Relaxed point defects in Lu2Zr2O7 (C2/m)

Each is one defect in a periodic cell, named by the atoms that it adds and removes. Nearby atoms may have rearranged, and its site needn't be the most stable one. Unless it was free, the lattice is the bulk crystal's, which may come from another functional.

Zr in place of one O atom (Lu12O41Zr13, charge +5, atomic moments summing to 0.5 μB), loosely relaxed in r2SCAN:
66
Lattice="-0.978 9.2741 5.4508 -0.978 -9.2741 5.4508 10.2846 4.637 0.0316" pbc="T T T"
O 4.774 3.007 1.128
O 1.304 1.822 1.199
O 0.723 -1.518 1.341
O 3.308 -0.1 1.413
O 8.311 1.709 1.416
O 7.038 4.693 1.471
Zr 1.404 0.197 2.177
Zr 4.8 4.636 2.212
O 6.166 -0.062 2.323
Zr 9.746 2.324 2.75
O 3.071 4.721 3.08
Zr 4.441 0.017 3.254
Zr 1.149 4.61 3.319
Zr 7.869 4.842 3.279
O 2.227 0.053 3.994
O 9.104 0.177 3.976
O 9.202 9.267 3.998
O 0.893 -2.915 4.086
O 5.971 4.552 4.054
O 7.879 -2.85 4.225
O 8.509 3.121 4.153
O 0.968 -6.402 4.337
O 8.005 6.462 4.269
O 4.575 7.604 4.302
O 4.471 -1.556 4.389
O 4.459 1.63 4.371
O 1.03 2.941 4.351
O 1.071 6.289 4.474
Lu 9.317 11.046 5.196
Lu 2.649 7.475 5.321
Lu 2.47 -7.525 5.418
Lu 5.855 -2.844 5.429
Lu 9.248 -1.71 5.444
Lu 2.458 -1.746 5.452
Lu 2.438 1.777 5.509
Lu -0.916 2.935 5.478
Lu 5.908 6.378 5.5
Lu 5.841 12.169 5.482
Lu 5.743 2.838 5.583
Lu -0.968 -2.881 5.717
O 3.802 -3.07 6.478
O 7.292 1.633 6.459
O 0.524 -1.672 6.565
O 7.303 -1.704 6.585
O 3.832 3.005 6.611
O 3.931 6.301 6.562
O 7.391 7.49 6.598
O 0.428 1.749 6.687
O -0.785 -4.651 6.932
O 2.591 -0.007 6.871
O 6.029 4.619 6.939
O -0.861 4.831 6.942
Zr 7.251 -0.034 7.629
Zr 0.401 0.007 7.664
Zr 3.861 4.674 7.69
Zr 7.088 9.054 7.692
O 5.404 0.152 8.108
O -1.433 -0.278 8.276
O 2.032 4.713 8.395
Zr 3.564 0.032 8.691
Zr 0.183 4.447 8.674
Zr 6.974 4.653 8.755
O 1.392 -0.01 9.45
O 4.786 4.655 9.515
O 3.492 1.641 9.858
O 6.811 2.973 9.856

Zr in place of one O atom (Lu12O41Zr13, charge -1, atomic moments summing to 0.8 μB), loosely relaxed in r2SCAN:
66
Lattice="-0.978 9.2741 5.4508 -0.978 -9.2741 5.4508 10.2846 4.637 0.0316" pbc="T T T"
O 4.842 3.024 1.135
O 1.471 1.804 1.221
O 3.549 0.002 1.418
O 6.989 4.703 1.428
Zr 4.874 4.692 2.203
Zr 1.095 0.16 2.309
Zr -0.441 -2.081 2.684
O 6.336 0.093 2.677
O 2.966 4.716 2.666
Zr 1.026 -4.737 3.25
Zr 4.453 0.018 3.239
Zr 8.222 4.778 3.162
Zr 1.135 4.656 3.273
O 2.319 0.049 4.043
O 9.201 9.25 3.999
O 8.082 2.912 4.139
O 5.739 4.661 4.056
O 9.122 -0.108 4.164
O 0.985 -6.382 4.341
O 7.869 -2.997 4.328
O 0.934 -2.944 4.269
O 4.431 -1.669 4.277
O 1.063 6.344 4.348
O 4.484 1.658 4.37
O 7.886 6.362 4.354
O 4.461 7.655 4.436
O 1.162 3.115 4.486
Lu 9.335 11.028 5.299
Lu 5.844 -2.864 5.414
Lu 2.41 -1.733 5.417
Lu -0.941 2.837 5.42
Lu 5.876 2.921 5.395
Lu 2.432 -7.49 5.515
Lu 2.468 1.749 5.489
Lu 5.923 6.417 5.47
Lu 2.449 7.548 5.516
Lu 5.904 12.185 5.512
Lu 9.252 -1.859 5.566
Lu 9.273 1.73 5.61
O 3.84 -2.944 6.519
O 7.154 -1.522 6.456
O 7.267 1.707 6.549
O 0.477 -1.74 6.633
O 0.447 1.653 6.611
O 3.902 2.978 6.563
O 3.824 6.264 6.557
O 7.33 7.634 6.601
O 7.396 11.02 6.628
O 0.271 7.585 6.73
O -0.795 4.637 6.821
O -0.873 -4.66 6.938
O 2.595 -0.017 6.931
O 6.023 4.656 6.901
Zr 7.222 0.032 7.644
Zr 0.404 -0.027 7.653
Zr 3.801 4.626 7.652
Zr 7.263 9.278 7.738
O -1.464 -0.131 8.185
O 5.394 0.024 8.287
O 1.955 4.616 8.281
Zr 6.943 4.608 8.727
Zr 3.517 0.02 8.782
O 1.326 0.017 9.484
O 4.76 4.617 9.462
O 6.847 2.871 9.695
O 3.51 1.658 9.879

Zr in place of one O atom (Lu12O41Zr13, charge -3, atomic moments summing to 0.7 μB), loosely relaxed in r2SCAN:
66
Lattice="-0.978 9.2741 5.4508 -0.978 -9.2741 5.4508 10.2846 4.637 0.0316" pbc="T T T"
O 4.834 3.028 1.126
O 1.508 1.874 1.277
O 3.601 0.04 1.426
O 6.954 4.69 1.398
Zr 4.861 4.703 2.187
Zr 1.22 0.177 2.329
O 2.946 4.741 2.601
Zr -0.464 -1.942 2.727
O 6.442 0.084 2.752
Zr 0.85 -4.693 3.231
Zr 4.572 0.032 3.227
Zr 8.122 4.827 3.158
Zr 1.13 4.643 3.268
O 5.703 4.691 4.042
O 9.214 9.244 3.969
O 2.392 0.051 4.067
O 4.453 -1.685 4.245
O 8.022 3.007 4.237
O 0.928 -6.421 4.312
O 0.897 -2.873 4.28
O 8.998 -0.106 4.328
O 1.083 6.328 4.345
O 7.818 6.468 4.281
O 7.86 -3.063 4.357
O 4.525 1.673 4.373
O 1.208 3.078 4.45
O 4.455 7.667 4.461
Lu -0.922 6.351 5.333
Lu 5.841 -2.877 5.387
Lu 2.399 -1.732 5.393
Lu -0.922 2.805 5.391
Lu 5.929 2.942 5.386
Lu 2.401 -7.458 5.493
Lu 2.501 1.736 5.499
Lu 5.921 6.433 5.498
Lu 5.921 12.163 5.518
Lu 9.249 -1.873 5.566
Lu 9.248 1.696 5.577
Lu 2.406 7.557 5.561
O 3.839 -2.933 6.502
O 7.13 -1.57 6.489
O 0.46 1.582 6.559
O 7.249 1.692 6.58
O 3.905 2.97 6.579
O -0.694 4.578 6.612
O 3.814 6.279 6.577
O 7.371 7.551 6.629
O 0.476 -1.767 6.66
O 0.332 7.627 6.698
O 7.448 11.079 6.658
O 2.604 -0.04 6.945
O 6.033 4.651 6.884
O -0.889 -4.676 6.963
Zr 0.392 -0.056 7.655
Zr 7.219 0.008 7.653
Zr 3.71 4.621 7.664
Zr 7.452 9.263 7.726
O 8.805 4.485 8.213
O 1.866 4.611 8.166
O 5.384 0.031 8.305
Zr 6.921 4.565 8.717
Zr 3.506 0.013 8.797
O 1.311 0.013 9.494
O 4.729 4.585 9.457
O 6.843 2.834 9.687
O 3.5 1.661 9.881

Zr in place of one Lu atom (Lu29O105Zr31, charge +1), relaxed in r2SCAN:
165
Lattice="-12.7348 0 -5.4929 8.8125 0 -10.8805 4.4063 -13.9111 -5.4403" pbc="T T T"
Zr 1.835 -13.901 -19.624
Zr 4.984 -13.9 -18.535
Zr 1.565 -9.288 -18.534
O 9.696 -13.853 -17.76
O -0.63 -9.277 -17.821
O -1.903 -12.258 -17.473
O 1.53 -10.929 -17.452
O 4.957 -12.264 -17.436
O 1.532 -7.649 -17.441
O -1.9 -6.291 -17.445
Lu -0.499 -11.044 -16.358
Lu -3.92 -2.877 -16.369
Lu 2.933 -12.156 -16.345
Lu 9.78 -12.141 -16.31
Lu 6.36 -11.036 -16.334
Lu -0.499 -7.519 -16.349
Lu 2.933 -6.401 -16.347
O 0.906 -12.27 -15.269
O -2.523 -10.935 -15.272
O 4.338 -10.925 -15.254
O 11.279 -10.914 -15.295
O -2.55 -7.656 -15.267
O 0.904 -6.281 -15.269
O 0.905 -2.968 -15.251
O -2.528 -1.627 -15.266
O 7.788 -12.251 -15.237
O 4.339 -7.627 -15.25
O 9.94 -13.895 -14.885
O -0.368 -9.283 -14.915
O 6.498 -9.279 -14.893
O -3.786 -4.636 -14.932
O 3.07 -4.634 -14.907
Zr 7.737 -13.909 -14.15
Zr -2.553 -9.297 -14.172
Zr 4.307 -9.276 -14.163
Zr 0.879 -4.63 -14.175
Zr 11.163 -9.278 -14.14
O 9.301 -9.344 -13.656
O 5.876 -13.905 -13.618
O 2.445 -9.279 -13.623
O -0.985 -4.641 -13.638
O 5.877 -4.639 -13.609
O -4.41 -0.017 -13.611
O -4.392 -9.398 -13.509
Zr -6.271 -9.285 -13.1
Zr 0.583 -9.279 -13.081
Zr 7.438 -9.29 -13.066
Zr -2.848 -4.646 -13.097
Zr 4.013 -4.631 -13.074
Zr -6.284 -0.015 -13.094
O -5.046 -13.895 -12.366
O -1.602 -9.281 -12.35
O -5.042 -4.65 -12.363
O -1.619 0.001 -12.369
O 5.252 -9.281 -12.326
O 1.821 -4.635 -12.342
O 8.679 -4.636 -12.315
O -2.89 -12.259 -12.006
O 3.986 -12.273 -11.977
O -6.41 -10.925 -11.954
O 0.555 -10.93 -11.993
O 7.406 -10.936 -11.976
O -6.334 -7.629 -12.045
O 0.554 -7.63 -11.994
O 7.42 -7.646 -11.975
O -2.882 -6.298 -12.011
O 3.987 -6.278 -11.975
O -2.877 -2.999 -12.006
O 3.988 -2.97 -11.997
O -6.308 -1.665 -12.013
O 0.552 -1.634 -12.004
O 7.42 -1.633 -11.983
Lu 1.959 -12.16 -10.903
Lu 8.812 -12.161 -10.88
Lu -4.889 -12.136 -10.948
Lu -1.469 -11.037 -10.908
Lu 5.386 -11.043 -10.886
Lu -8.328 -7.511 -10.931
Lu -1.471 -7.515 -10.911
Lu 5.386 -7.513 -10.89
Lu -4.904 -6.411 -10.925
Lu 1.957 -6.4 -10.899
Lu 8.811 -6.402 -10.878
Lu -4.899 -2.89 -10.916
Lu 1.959 -2.869 -10.905
Lu -8.326 -1.785 -10.932
Lu -1.472 -1.766 -10.915
Lu 5.391 -1.75 -10.892
O -7.072 -12.227 -9.873
O -0.062 -12.266 -9.81
O 6.793 -12.257 -9.775
O -3.507 -10.922 -9.834
O 3.361 -10.927 -9.793
O -3.502 -7.634 -9.826
O 3.359 -7.646 -9.8
O -6.926 -6.316 -9.827
O -0.067 -6.286 -9.813
O 6.793 -6.295 -9.787
O -6.925 -3.007 -9.826
O -0.065 -2.989 -9.819
O 6.785 -2.988 -9.801
O -3.496 -1.656 -9.823
O 3.369 -1.634 -9.813
O -4.804 -13.846 -9.49
O -8.168 -9.353 -9.535
O -1.335 -9.278 -9.461
O -4.765 -4.657 -9.479
O 2.098 -4.635 -9.46
O -8.19 -0.013 -9.493
O -1.334 -0.004 -9.469
O 5.529 -9.275 -9.422
Zr -0.091 -13.904 -8.715
Zr -3.525 -9.276 -8.737
Zr 3.326 -9.287 -8.709
Zr -6.954 -4.654 -8.739
Zr -0.096 -4.637 -8.724
Zr 6.759 -4.639 -8.704
Zr -3.524 -0.008 -8.736
O -1.96 -13.896 -8.185
O -5.398 -9.295 -8.213
O 1.476 -9.297 -8.152
O -8.817 -4.658 -8.202
O 4.897 -4.655 -8.163
O -1.96 -4.641 -8.184
O -5.389 0.001 -8.193
Zr -10.677 -4.64 -7.658
Zr -7.249 -0.001 -7.66
Zr 3.058 -13.907 -7.625
Zr -0.396 -9.277 -7.628
Zr 3.033 -4.653 -7.629
Zr -3.823 -4.642 -7.643
Zr -0.394 -0.009 -7.633
O -2.586 -9.28 -6.903
O 0.845 -4.656 -6.888
O -6.018 -4.638 -6.908
O -2.584 -0.006 -6.9
O 4.271 -0.014 -6.878
O 4.244 -9.354 -6.827
O -3.854 -6.291 -6.555
O -10.702 -2.989 -6.562
O -7.289 -1.639 -6.559
O 3.147 -12.234 -6.488
O -0.417 -10.925 -6.536
O -0.418 -7.636 -6.536
O 3.005 -6.315 -6.54
O -3.853 -2.994 -6.549
O 3.005 -3.007 -6.54
O -0.421 -1.658 -6.547
Lu -2.45 -7.515 -5.456
Lu -5.877 -2.871 -5.466
Lu -2.445 -1.768 -5.458
Lu -9.309 -1.745 -5.475
Zr 4.402 -11.019 -5.434
Lu 0.983 -6.408 -5.441
Lu 0.98 -2.889 -5.449
O -1.04 -6.293 -4.358
O -1.041 -2.996 -4.36
O 2.391 -1.664 -4.356
O -4.471 -1.636 -4.368
O 2.412 -7.628 -4.323
O 1.123 -4.649 -4
O -2.299 -0.002 -4
Zr -1.072 -4.643 -3.269
Zr 2.364 -0.015 -3.275
O 0.491 -0.023 -2.753

One interstitial O atom (Lu30O106Zr30, charge -2), relaxed in r2SCAN:
166
Lattice="-12.7348 0 -5.4929 8.8125 0 -10.8805 4.4063 -13.9111 -5.4403" pbc="T T T"
Zr 1.863 -13.887 -19.617
Zr 1.558 -9.286 -18.586
Zr -1.872 -13.904 -18.543
Zr 5.026 -13.904 -18.53
O -0.642 -9.281 -17.875
O 2.81 -13.905 -17.784
O -1.909 -12.252 -17.461
O 4.96 -12.241 -17.455
O 1.524 -10.932 -17.473
O 1.534 -7.631 -17.479
O -1.942 -6.26 -17.483
Lu -3.937 -12.167 -16.353
Lu 9.812 -12.179 -16.428
Lu 2.931 -12.148 -16.361
Lu -0.504 -11.014 -16.396
Lu 6.379 -11.027 -16.36
Lu -0.498 -7.497 -16.437
Lu -3.927 -6.361 -16.353
Lu 2.93 -6.405 -16.36
Lu -3.923 -2.835 -16.347
O 0.881 -12.255 -15.281
O 7.744 -12.3 -15.301
O 11.343 -11.093 -15.328
O -2.536 -10.858 -15.316
O 4.345 -10.923 -15.268
O -2.468 -7.556 -15.285
O 4.338 -7.642 -15.277
O 0.889 -6.267 -15.301
O 0.928 -2.98 -15.217
O -2.504 -1.651 -15.222
O -0.344 -9.242 -14.953
O 3.061 -13.903 -14.919
O -3.728 -13.843 -14.946
O 6.512 -9.278 -14.903
O 3.077 -4.66 -14.893
O -3.804 -4.622 -14.91
Zr 11.221 -9.424 -14.275
Zr 0.845 -13.901 -14.178
Zr 4.321 -9.283 -14.174
Zr -2.534 -9.219 -14.22
Zr 0.881 -4.645 -14.16
O -4.417 -9.083 -13.78
O 9.334 -9.488 -13.702
O 2.45 -9.272 -13.637
O -0.983 -4.629 -13.622
O -4.402 -0.007 -13.613
O 5.88 -4.865 -13.488
Zr 0.584 -9.256 -13.108
Zr 7.501 -9.302 -13.087
Zr -6.251 -9.194 -13.146
Zr -2.856 -4.615 -13.093
Zr 3.999 -4.689 -13.049
O 1.808 -13.9 -12.368
O 5.27 -9.275 -12.359
O -1.616 -9.246 -12.375
O -5.048 -4.618 -12.364
O 8.668 -13.899 -12.327
O 1.809 -4.659 -12.315
O 8.664 -4.595 -12.294
O 5.186 -0.058 -12.323
O 0.533 -10.924 -12.056
O -6.343 -7.521 -12.1
O 3.975 -12.254 -12.043
O -2.878 -12.243 -12.037
O 7.398 -10.931 -11.97
O -6.137 -10.747 -11.961
O 7.482 -7.675 -11.954
O 0.572 -7.637 -11.964
O -2.876 -6.262 -12.001
O 3.923 -6.349 -11.981
O -2.878 -2.98 -11.991
O 4.01 -3.047 -11.958
O -6.291 -1.613 -11.974
O 0.589 -1.639 -11.986
O 7.493 -1.53 -11.97
Lu -4.894 -12.157 -10.93
Lu 1.939 -12.153 -10.932
Lu 5.39 -11.065 -10.921
Lu -1.473 -11.033 -10.93
Lu -1.469 -7.496 -10.909
Lu 5.39 -7.539 -10.913
Lu -4.911 -6.385 -10.931
Lu -4.915 -2.867 -10.907
Lu 1.967 -2.89 -10.874
Lu -1.464 -1.748 -10.903
Lu 5.404 -1.734 -10.919
Lu 1.959 -6.406 -10.828
Lu -8.35 -1.722 -10.838
O -6.909 -12.264 -9.852
O 3.356 -10.922 -9.872
O -3.518 -7.653 -9.862
O 6.705 -12.372 -9.806
O -0.057 -12.22 -9.828
O -3.472 -10.948 -9.811
O 3.408 -7.634 -9.779
O -6.907 -6.344 -9.812
O -0.081 -6.265 -9.792
O 6.718 -6.225 -9.819
O -6.944 -3.04 -9.835
O -0.054 -2.967 -9.797
O 6.803 -2.969 -9.805
O 3.378 -1.657 -9.81
O -3.499 -1.648 -9.817
O -4.751 -13.909 -9.459
O 2.064 -13.875 -9.489
O -8.17 -9.277 -9.518
O -1.333 -9.257 -9.481
O 5.533 -9.303 -9.483
O -4.774 -4.651 -9.475
O 5.53 -0.002 -9.45
O 2.103 -4.622 -9.394
Zr -0.04 -13.889 -8.726
Zr -3.52 -9.288 -8.746
Zr 3.331 -9.313 -8.738
Zr -6.966 -4.681 -8.738
Zr -0.097 -4.612 -8.684
Zr 6.697 -4.597 -8.688
Zr 3.334 -0.004 -8.727
O 1.458 -9.132 -8.253
O -1.95 -13.832 -8.249
O -5.361 -9.271 -8.151
O -1.992 -4.589 -8.24
O 1.461 -0.012 -8.206
O -8.812 -4.766 -8.148
O 4.864 -4.411 -8.075
O -5.401 -0.039 -8.144
Zr 3.318 -13.892 -7.771
Zr -0.384 -9.213 -7.65
Zr -10.681 -4.585 -7.652
Zr -7.308 -0.008 -7.663
Zr -3.831 -4.604 -7.642
Zr -0.4 -0.018 -7.646
Zr 2.977 -4.474 -7.503
O 5.108 -13.092 -7.179
O 2.74 -12.117 -6.901
O 4.3 -9.305 -6.93
O -2.577 -9.244 -6.913
O -6.02 -4.645 -6.907
O 0.821 -4.623 -6.873
O -9.415 -0.025 -6.898
O -0.443 -7.548 -6.584
O -3.885 -2.946 -6.575
O -7.285 -1.674 -6.56
O -0.401 -10.847 -6.54
O -3.827 -6.236 -6.525
O -10.704 -2.974 -6.52
O -0.448 -1.642 -6.53
O 3.071 -6.112 -6.396
O 2.853 -2.808 -6.445
Lu 4.461 -11.31 -5.785
Lu 4.407 -7.551 -5.452
Lu -2.44 -7.508 -5.456
Lu -5.88 -2.868 -5.457
Lu -9.289 -1.745 -5.457
Lu -2.458 -1.742 -5.456
Lu 0.979 -6.346 -5.447
Lu 0.924 -2.589 -5.107
O 2.316 -7.787 -4.504
O -1.224 -3.151 -4.415
O -1.002 -6.381 -4.293
O -4.478 -1.658 -4.345
O 1.083 -4.591 -3.966
O 2.645 -1.788 -3.991
O 0.278 -0.81 -3.717
Zr -1.101 -4.711 -3.242
Zr 2.069 -0.01 -3.125
